Relaxed structures: amorphous Sb42Ge23Te35

A learned potential made each cell by melting and quenching, and DFT then relaxed it at 0 K.

A cell of the glass, with its volume free (23 Ge, 42 Sb and 35 Te atoms), relaxed in r2SCAN+rVV10:
100
Lattice="14.7622 0 0 0 14.7622 0 0 0 14.7622" pbc="T T T"
Sb 12.134 2.791 0.222
Sb 1.038 9.017 0.264
Te 1.871 11.796 0.377
Ge 7.962 7.272 0.622
Te 6.134 9.18 0.613
Sb 11.821 5.682 0.698
Sb 3.565 14.496 1.471
Te 4.763 2.407 1.593
Te 12.152 13.124 1.649
Te 10.11 8.362 1.651
Te 7.401 5.04 1.871
Sb 8.418 0.665 1.974
Sb 14.11 1.624 2
Sb 3.322 8.154 2.144
Te 0.833 4.052 2.208
Te 5.79 12.996 2.224
Ge 10.353 2.447 2.255
Ge 9.95 4.851 2.512
Ge 13.738 6.518 2.601
Te 13.694 9.387 2.624
Sb 9.224 10.785 2.971
Ge 2.872 2.929 3.451
Te 3.171 10.549 3.693
Ge 12.131 1.975 3.842
Te 2.461 0.353 4.075
Sb 6.392 2.184 4.053
Te 6.965 9.619 4.21
Te 5.468 6.36 4.286
Te 1.575 6.911 4.252
Sb 9.397 13.868 4.252
Sb 9.713 6.533 4.63
Sb 0.733 9.673 4.806
Ge 4.556 4.002 4.992
Te 12.543 6.24 5.109
Te 11.096 10.211 5.083
Ge 5.25 0.022 5.324
Te 13.808 13.492 5.341
Ge 11.561 0.221 5.521
Ge 11.743 3.671 5.581
Sb 9.065 3.947 5.842
Sb 7.09 12.046 5.806
Sb 3.64 7.465 6.236
Sb 0.111 1.487 6.323
Te 7.97 0.387 6.382
Te 0.872 4.409 6.711
Ge 9.466 11.095 6.937
Te 2.563 12.472 7.014
Sb 3.592 4.779 7.425
Sb 6.723 8.215 7.561
Te 4.929 1.347 7.727
Ge 5.019 11.9 7.732
Ge 13.237 12.497 7.717
Sb 12.392 2.27 7.755
Sb 13.328 9.832 7.798
Sb 10.663 13.197 8.062
Te 10.734 7.24 8.309
Te 1.192 8.842 8.409
Sb 1.79 0.425 8.492
Ge 9.013 9.226 8.504
Sb 9.159 4.517 8.712
Sb 13.756 4.498 9.051
Te 6.708 5.898 9.206
Ge 5.456 13.921 9.18
Sb 4.935 9.663 9.326
Ge 14.414 13.864 9.478
Ge 7.805 2.341 10.078
Sb 0.862 2.764 10.337
Sb 7.84 14.397 10.326
Sb 2.633 5.133 10.628
Sb 12.891 10.283 10.608
Sb 5.334 3.272 10.85
Ge 9.174 10.18 10.766
Sb 10.758 12.329 10.803
Te 12.618 0.441 10.897
Sb 0.587 7.258 10.903
Sb 11.985 7.259 10.885
Te 0.604 11.869 10.979
Te 3.634 13.821 11.079
Te 11.508 4.41 11.38
Sb 6.644 10.757 11.391
Ge 4.33 7.131 12.015
Te 9.272 2.621 12.293
Te 2.469 9.025 12.338
Ge 13.914 2.224 12.437
Sb 4.434 1.238 12.687
Sb 10.292 8.677 12.724
Sb 8.156 6.551 12.773
Ge 6.256 8.476 12.779
Sb 7.091 0.229 13.067
Sb 2.062 4.225 13.343
Sb 6.542 4.111 13.377
Ge 0.076 12.804 13.506
Te 0.87 0.524 13.727
Te 14.731 6.045 13.784
Ge 12.386 12.341 13.828
Te 12.828 9.694 13.863
Sb 6.069 12.441 14.121
Te 4.247 5.795 14.367
Te 8.787 11.747 14.376
Sb 10.174 14.249 14.681

A cell of the glass, with its volume free (23 Ge, 42 Sb and 35 Te atoms), relaxed in r2SCAN+rVV10:
100
Lattice="14.8134 0 0 0 14.8134 0 0 0 14.8134" pbc="T T T"
Sb 11.78 2.209 0.107
Sb 8.246 4.649 0.178
Sb 1.632 5.712 0.198
Te 2.709 1.521 0.451
Sb 4.022 4.027 0.48
Ge 3.229 9.222 0.682
Ge 6.794 10.678 0.66
Sb 12.682 10.059 0.996
Te 5.311 12.893 1.017
Sb 13.282 7.17 1.069
Sb 5.639 8.347 1.346
Te 13.666 3.756 1.519
Sb 8.672 7.193 1.549
Te 9.018 10.976 2.055
Sb 9.844 2.608 2.249
Ge 0.813 12.751 2.265
Sb 14.105 0.079 2.604
Sb 8.225 13.665 2.559
Sb 1.612 8.515 2.683
Ge 14.663 10.517 2.737
Sb 11.229 6.683 3.019
Te 5.733 1.375 3.077
Te 3.489 5.065 3.112
Sb 1.344 2.062 3.195
Sb 3.116 12.697 3.664
Sb 11.972 3.992 3.816
Te 10.235 0.319 3.904
Ge 3.413 0.548 4.1
Te 7.776 4.911 4.098
Te 5.69 8.718 4.11
Te 14.629 5.974 4.746
Sb 3.132 9.66 4.842
Te 11.818 12.1 4.821
Te 6.705 12.626 4.849
Ge 13.55 10.129 4.867
Sb 5.249 3.955 5.066
Ge 12.671 7.778 5.131
Sb 13.622 14.441 5.443
Sb 6.759 0.499 5.677
Sb 1.224 12.831 5.946
Sb 9.711 9.237 6.149
Te 0.729 2.148 6.176
Ge 8.301 5.596 6.561
Sb 4.048 1.101 6.661
Ge 0.249 10.441 6.768
Ge 0.889 4.769 6.949
Te 10.862 5.146 6.856
Te 4.188 5.903 7.002
Sb 7.197 8.04 6.978
Ge 1.794 8.454 6.975
Sb 4.727 11.568 7.301
Sb 11.668 7.766 7.679
Sb 10.799 11.401 7.698
Sb 8.627 13.441 7.866
Te 10.871 1.361 7.962
Te 7.398 3.649 8.077
Sb 2.906 13.672 8.113
Sb 3.522 9.42 8.835
Sb 13.526 1.681 8.901
Te 14.004 13.404 8.851
Te 13.633 4.648 8.994
Ge 13.76 10.775 8.986
Ge 5.658 5.307 9.14
Ge 0.335 7.77 9.19
Te 6.747 11.833 9.243
Te 6.917 7.602 9.716
Te 2.379 6.346 10.208
Sb 10.161 14.358 10.152
Sb 10.273 7.309 10.269
Te 6.212 1.322 10.414
Te 1.272 10.144 10.404
Te 9.79 10.152 10.394
Te 2.011 2.051 10.697
Ge 0.852 4.356 10.73
Sb 9.98 4.063 11.1
Ge 8.725 1.619 11.195
Sb 12.91 7.64 11.52
Ge 13.1 13.605 11.58
Te 12.762 1.528 11.663
Sb 5.182 4.432 11.708
Sb 12.333 10.502 11.762
Te 4.461 11.491 12.133
Sb 7.851 5.609 12.261
Sb 8.286 12.78 12.327
Te 1.013 13.659 12.368
Sb 6.982 10.262 12.785
Sb 5.973 14.447 12.844
Te 5.096 7.062 12.876
Ge 0.639 1.574 13.056
Te 14.627 4.545 13.155
Sb 2.443 7.87 13.279
Ge 10.642 4.391 13.738
Te 8.289 1.295 13.817
Ge 11.714 6.701 13.769
Te 14.725 10.16 13.876
Te 9.781 8.494 14.085
Te 11.956 13.174 14.178
Ge 3.48 11.491 14.55
Ge 1.197 12.394 14.633
Ge 9.423 13.618 14.635

A cell of the glass, with its volume free (23 Ge, 42 Sb and 35 Te atoms), relaxed in r2SCAN+rVV10:
100
Lattice="14.8103 0 0 0 14.8103 0 0 0 14.8103" pbc="T T T"
Ge 1.625 11.282 0.05
Te 8.18 0.635 0.333
Te 14.528 9.512 0.276
Ge 13.312 14.43 0.365
Ge 2.566 14.793 0.512
Sb 2.069 2.551 0.589
Ge 3.807 5.726 0.553
Te 10.551 9.18 0.621
Ge 3.686 9.965 0.77
Ge 9.897 11.791 0.875
Sb 10.386 4.881 1.061
Ge 0.707 13.314 1.109
Sb 10.793 1.973 1.3
Te 1.236 5.641 1.321
Te 13.807 2.159 1.65
Sb 6.537 3.303 1.695
Ge 8.439 7.676 1.683
Sb 4.847 14.141 1.695
Sb 7.767 12.52 2.356
Te 11.84 12.69 2.438
Te 5.367 5.745 2.711
Te 12.53 5.593 2.86
Ge 2.682 2.462 3.2
Sb 7.179 9.835 3.175
Sb 4.244 9.912 3.486
Ge 1.404 13.136 3.46
Sb 5.156 1.511 3.553
Ge 3.817 12.61 3.645
Sb 2.522 6.655 3.909
Ge 1.353 0.648 4.202
Sb 10.558 7.162 4.18
Sb 9.757 13.708 4.176
Sb 13.562 1.245 4.301
Te 0.033 8.022 4.28
Te 8.715 4.558 4.437
Te 11.972 9.679 4.372
Ge 1.902 4.2 4.802
Te 14.694 12.031 5.296
Sb 14.053 3.913 5.428
Sb 8.458 9.57 5.747
Sb 5.745 3.621 5.793
Ge 4.296 13.541 5.94
Sb 1.685 9.916 5.966
Sb 9.859 2.27 6.116
Sb 6.98 6.182 6.139
Te 9.921 11.968 6.351
Sb 6.924 14.105 6.354
Te 2.493 0.6 6.582
Te 3.706 6.988 6.665
Sb 11.558 8.075 6.693
Sb 14.213 6.916 6.914
Sb 3.25 4.173 7.159
Sb 13.878 0.05 7.35
Te 3.737 11.525 7.544
Sb 7.311 1.947 7.603
Te 10.873 4.466 7.579
Sb 6.546 9.933 7.929
Te 11.152 0.177 7.967
Te 14.696 2.776 8.082
Sb 0.12 9.338 8.361
Sb 7.455 12.649 8.842
Sb 7.955 5.675 8.881
Te 8.721 8.367 9.263
Te 4.471 1.295 9.422
Ge 4.413 8.071 9.375
Ge 12.379 3.435 9.565
Te 11.642 11.11 9.625
Te 0.152 13.428 9.59
Sb 1.182 5.583 9.679
Te 13.191 6.024 10.066
Sb 4.804 13.003 10.094
Te 5.463 5.765 10.518
Sb 1.833 8.276 10.512
Te 8.544 0.85 10.676
Sb 1.988 1.398 10.855
Sb 12.502 13.762 10.925
Te 4.943 10.12 11.269
Sb 9.113 10.928 11.524
Ge 6.153 1.965 11.57
Sb 12.943 9.719 11.715
Te 2.116 4.12 11.944
Sb 10.583 3.866 12.014
Ge 7.879 6.342 11.981
Te 1.824 12.138 12.353
Sb 10.399 8.564 12.586
Te 13.748 1.205 12.748
Te 5.587 14.316 12.663
Ge 2.913 14.509 12.909
Ge 9.557 0.052 12.986
Ge 6.962 9.977 12.957
Sb 12.875 12.153 13.278
Ge 10.22 12.513 13.344
Ge 11.276 1.73 13.469
Te 8.141 4.072 13.451
Sb 0.777 7.289 13.723
Te 12.193 5.437 13.777
Sb 3.63 7.912 13.779
Te 6.816 7.601 14.193
Sb 4.631 3.399 14.304
Te 5.731 11.421 14.778

A cell of the glass, with its volume free (23 Ge, 42 Sb and 35 Te atoms), relaxed in r2SCAN+rVV10:
100
Lattice="14.7511 0 0 0 14.7511 0 0 0 14.7511" pbc="T T T"
Te 13.409 6.723 0.032
Ge 4.321 7.054 0.023
Te 8.409 3.397 0.219
Sb 6.495 10.972 0.4
Sb 4.896 2.349 0.493
Sb 2.674 14.197 0.529
Ge 11.754 1.194 1.119
Te 2.102 2.265 1.135
Te 12.629 3.614 1.118
Te 11.544 12.082 1.212
Sb 2.107 6.313 1.393
Te 6.458 6.541 1.496
Sb 7.769 14.245 1.54
Ge 9.415 1.552 1.788
Sb 8.465 9.377 1.786
Te 14.62 10.053 1.917
Sb 12.222 7.969 2.308
Te 3.971 9.559 2.497
Sb 5.691 3.856 2.782
Te 9.897 6.145 2.983
Ge 9.974 11.186 3.136
Te 5.213 0.921 3.206
Sb 12.922 14.528 3.151
Te 2.037 12.966 3.352
Sb 1.438 8.338 3.515
Te 3.092 4.759 3.568
Ge 4.562 11.957 3.644
Ge 12.166 3.908 3.837
Sb 14.349 2.137 4.133
Te 14.002 6.266 4.072
Sb 5.33 7.462 4.054
Sb 8.477 13.175 4.105
Te 9.692 2.418 4.244
Ge 10.652 14.713 4.614
Sb 7.275 9.456 4.756
Sb 13.772 11.475 4.881
Sb 2.979 0.466 5.082
Sb 11.426 9.635 5.076
Sb 9.218 7.387 5.46
Te 7.162 5.279 5.622
Te 3.515 11.274 6.055
Ge 13.185 7.74 6.174
Te 0.45 9.458 6.45
Sb 5.214 13.836 6.498
Te 6.948 1.495 6.811
Ge 14.509 2.077 6.793
Te 3.834 3.036 6.784
Sb 11.097 4.599 6.894
Ge 11.552 14.749 6.921
Te 3.742 7.415 7.076
Ge 13.427 13.074 7.064
Sb 5.562 9.632 7.234
Sb 8.887 11.57 7.35
Sb 1.272 4.141 7.561
Sb 0.88 14.542 7.573
Ge 12.234 2.274 7.697
Ge 11.153 10.151 7.729
Sb 5.704 5.569 8.067
Sb 13.05 6.168 8.375
Sb 8.874 4.319 8.73
Sb 9.871 13.837 8.713
Ge 12.982 11.39 8.881
Sb 8.066 7.14 9.029
Sb 3.964 13.97 9.137
Ge 3.994 1.928 9.232
Sb 7.771 1.148 9.472
Te 11.326 8.135 9.521
Ge 7.222 11.108 9.455
Ge 14.505 9.47 9.928
Te 2.427 10.621 9.999
Ge 6.474 13.536 9.997
Te 1.749 3.03 10.133
Te 14.402 14.054 10.203
Te 12.286 2.324 10.32
Te 5.823 3.01 10.716
Sb 3.384 6.331 10.787
Sb 11.38 12.543 10.76
Ge 10.18 3.729 11.009
Sb 4.629 9.005 11.01
Sb 9.223 10.572 11.202
Te 0.753 6.641 11.695
Te 7.225 6.908 11.74
Ge 1.339 12.159 12.08
Te 11.419 5.693 12.179
Te 3.054 0.121 12.324
Sb 0.394 1.002 12.443
Te 13.733 10.418 12.417
Sb 8.918 1.886 12.589
Te 6.398 13.771 12.604
Sb 4.156 4.863 13.202
Ge 8.122 11.868 13.239
Sb 11.25 0.304 13.368
Ge 4.763 9.359 13.701
Sb 9.286 6.59 13.768
Sb 1.323 4.489 13.904
Sb 0.585 8.73 14.059
Te 2.849 11.112 14.182
Te 10.432 9.132 14.425
Te 14.719 13.771 14.535
Ge 9.644 13.278 14.604

A cell of the glass, with its volume free (23 Ge, 42 Sb and 35 Te atoms), relaxed in r2SCAN+rVV10:
100
Lattice="14.7043 0 0 0 14.7043 0 0 0 14.7043" pbc="T T T"
Ge 12.681 3.417 0.27
Te 13.625 5.844 0.259
Te 14.653 9.743 0.314
Sb 6.337 0.003 0.351
Ge 8.78 11.234 0.467
Te 1.578 13.722 0.654
Sb 3.337 6.782 1.045
Sb 3.871 11.278 1.033
Te 11.128 10.162 1.14
Ge 6.138 3.325 1.345
Sb 5.676 8.952 1.391
Sb 1.838 3.747 1.841
Sb 8.467 7.239 2.048
Sb 14.173 2.021 2.096
Ge 8.925 2.479 2.111
Te 10.311 0.065 2.356
Te 4.05 2.229 2.781
Ge 6.884 5.227 2.844
Te 11 6.056 2.808
Te 7.519 10.941 2.851
Sb 6.027 13.346 3.272
Te 13.917 13.495 3.351
Ge 10.656 3.596 3.685
Sb 4.462 5.947 3.826
Te 2.478 9.557 3.761
Sb 10.788 11.134 3.815
Te 0.216 6.76 3.919
Ge 4.93 8.566 3.919
Ge 8.375 14.4 4.142
Sb 1.911 14.049 4.247
Ge 12.98 2.913 4.295
Sb 13.498 11.206 4.919
Te 7.357 1.901 5.136
Ge 7.771 5.226 5.146
Sb 10.822 8.621 5.14
Ge 14.255 4.728 5.461
Ge 8.352 7.615 5.53
Ge 2.329 7.073 5.594
Sb 12.638 0.675 5.741
Sb 2.06 11.586 5.81
Ge 5.474 14.095 6
Sb 9.54 3.5 6.128
Sb 6.29 9.34 6.115
Te 9.514 13.088 6.131
Ge 13.592 8.247 6.276
Ge 4.689 11.741 6.4
Sb 0.802 0.781 6.523
Sb 5.496 4.989 6.523
Te 1.846 4.399 6.704
Te 12.744 5.841 7.286
Sb 3.907 1.143 7.487
Ge 12.97 12.158 7.532
Te 1.357 8.735 7.632
Ge 7.389 13.605 7.557
Sb 10.091 9.886 7.665
Te 9.36 7.109 7.966
Sb 5.092 7.444 8.071
Te 12.491 2.089 8.338
Sb 0.632 13.213 8.275
Ge 6.777 3.56 8.631
Te 12.776 9.673 8.614
Te 8.211 1.136 8.993
Sb 0.815 6.245 9.076
Sb 4.484 11.348 9.062
Sb 7.341 11.416 9.191
Te 11.094 13.004 9.417
Te 4.469 2.945 9.718
Sb 4.081 14.093 9.754
Sb 7.327 7.667 10.035
Sb 13.769 0.177 10.073
Sb 10.125 3.921 10.275
Te 1.352 1.858 10.452
Te 3.286 6.313 10.713
Ge 6.492 0.14 10.787
Sb 14.157 3.987 10.908
Te 7.457 4.906 10.952
Te 11.705 6.139 11.051
Sb 2.375 9.098 11.14
Te 14.508 8.021 11.354
Ge 12.314 11.491 11.356
Te 8.119 12.898 11.5
Te 10.125 9.741 11.674
Te 1.22 12.173 11.71
Te 5.812 9.293 12.248
Sb 10.191 1.944 12.389
Te 6.028 1.787 12.757
Sb 13.126 1.996 12.761
Sb 3.01 14.174 12.825
Sb 1.028 5.408 12.971
Sb 11.499 7.685 13.48
Ge 8.108 9.38 13.506
Sb 5.29 12.432 13.508
Te 12.293 13.179 13.554
Te 1.745 2.741 13.891
Sb 8.783 6.734 13.938
Ge 14.672 12.169 14.026
Sb 2.592 9.232 14.119
Te 5.055 5.087 14.276
Sb 9.087 13.868 14.515
Sb 10.045 3.725 14.65

A cell of the glass, with its volume free (23 Ge, 42 Sb and 35 Te atoms), relaxed in r2SCAN+rVV10:
100
Lattice="14.6348 0 0 0 14.6348 0 0 0 14.6348" pbc="T T T"
Te 5.081 5.109 0.089
Te 12.729 12.145 0.11
Te 0.981 6.113 0.195
Te 6.627 8.929 0.232
Sb 2.276 12.761 0.153
Te 5.558 1.342 1.015
Ge 9.019 2.982 0.97
Sb 12.005 0.403 1.25
Ge 8.578 5.433 1.414
Sb 9.917 11.026 1.545
Ge 13.016 4.444 1.587
Te 1.336 10.717 1.98
Sb 12.544 7.267 2.136
Ge 2.386 4.431 2.28
Ge 6.342 5.84 2.343
Te 5.392 11.903 2.41
Te 11.088 2.852 2.739
Te 14.558 14.451 2.697
Sb 7.634 1.524 2.935
Ge 10.059 6.611 2.993
Ge 5.919 8.242 3.141
Sb 3.982 14.491 3.115
Sb 8.62 8.909 3.193
Sb 12.03 10.235 3.311
Te 9.186 13.288 3.288
Te 0.069 3.697 3.529
Te 2.294 6.82 3.749
Ge 3.503 10.41 3.761
Ge 14.238 11.947 4.037
Sb 6.194 3.889 4.2
Te 3.58 2.715 4.3
Ge 14.236 6.985 4.386
Ge 7.05 12.151 4.605
Sb 13.75 1.084 5.123
Te 2.498 12.55 5.206
Te 5.837 14.573 5.333
Sb 9.341 5.568 5.412
Sb 9.997 10.08 5.431
Te 0.379 9.281 5.483
Ge 2.535 5.385 6.041
Te 6.528 7.653 6.005
Te 9.433 1.247 6.056
Sb 11.312 3.4 6.099
Ge 5.041 5.476 6.075
Te 12.665 13.217 6.273
Te 10.935 7.649 6.546
Sb 1.625 0.638 6.618
Te 13.903 5.475 6.603
Ge 4.677 12.473 6.88
Sb 4.422 9.371 7.02
Sb 13.377 9.694 7.798
Sb 2.481 7.438 7.892
Sb 7.903 12.511 8.061
Sb 7.768 1.827 8.196
Te 1.837 3.124 8.211
Sb 1.295 11.105 8.204
Ge 5.521 4.634 8.314
Sb 4.639 2.106 8.45
Sb 8.295 9.651 8.394
Sb 14.517 13.623 8.39
Sb 8.167 4.624 8.67
Te 12.134 3.198 8.889
Sb 13.994 7.125 8.977
Te 3.682 13.476 9.242
Te 10.175 13.51 9.48
Sb 5.615 9.84 9.679
Sb 3.762 5.805 9.941
Sb 11.26 6.54 9.909
Ge 6.317 12.683 10.264
Sb 0.487 1.74 10.395
Ge 8.838 0.925 10.485
Te 12.479 10.729 10.708
Sb 10.071 9.084 10.782
Sb 2.659 10.965 10.821
Ge 10.895 2.246 11.118
Ge 5.366 7.564 11.176
Sb 4.893 2.262 11.378
Te 7.729 4.101 11.43
Te 0.158 4.328 11.526
Sb 7.924 6.895 11.511
Te 1.566 8.31 11.453
Ge 6.63 0.187 11.574
Te 12.672 0.361 11.802
Sb 2.577 0.596 12.131
Te 7.933 11.451 12.194
Sb 0.622 12.404 12.401
Sb 10.723 12.804 12.515
Sb 12.477 6.234 12.573
Sb 13.83 9.943 13.051
Ge 2.376 4.469 13.151
Sb 10.804 3.958 13.282
Te 4.401 11.526 13.425
Ge 4.772 7.512 13.631
Te 9.502 0.348 13.926
Sb 6.858 13.589 13.998
Te 10.768 8.323 14.108
Sb 13.234 2.534 14.165
Ge 8.434 7.079 14.178
Sb 2.355 8.554 14.159
Te 2.003 2.113 14.481
